Relaxed surfaces of CoTe2 (P-3m1)

Miller indices refer to the conventional cell with roughly a = 3.8 Å, c = 5.5 Å. A slab's termination, or an adsorbate's site, needn't be the most stable one. Unless it was free, the lattice is the bulk crystal's, which may come from another functional.

A (0001) slab (3 Co and 6 Te atoms), relaxed in r2SCAN+D4:
9
Lattice="3.7501 0 0 -1.875 3.2477 0 0 0 28.0168" pbc="T T F"
Te 1.875 1.083 7.099
Co 0 0 8.478
Te 0 2.165 9.773
Te 1.875 1.083 12.687
Co 0 0 14.008
Te 0 2.165 15.33
Te 1.875 1.083 18.244
Co 0 0 19.539
Te 0 2.165 20.918
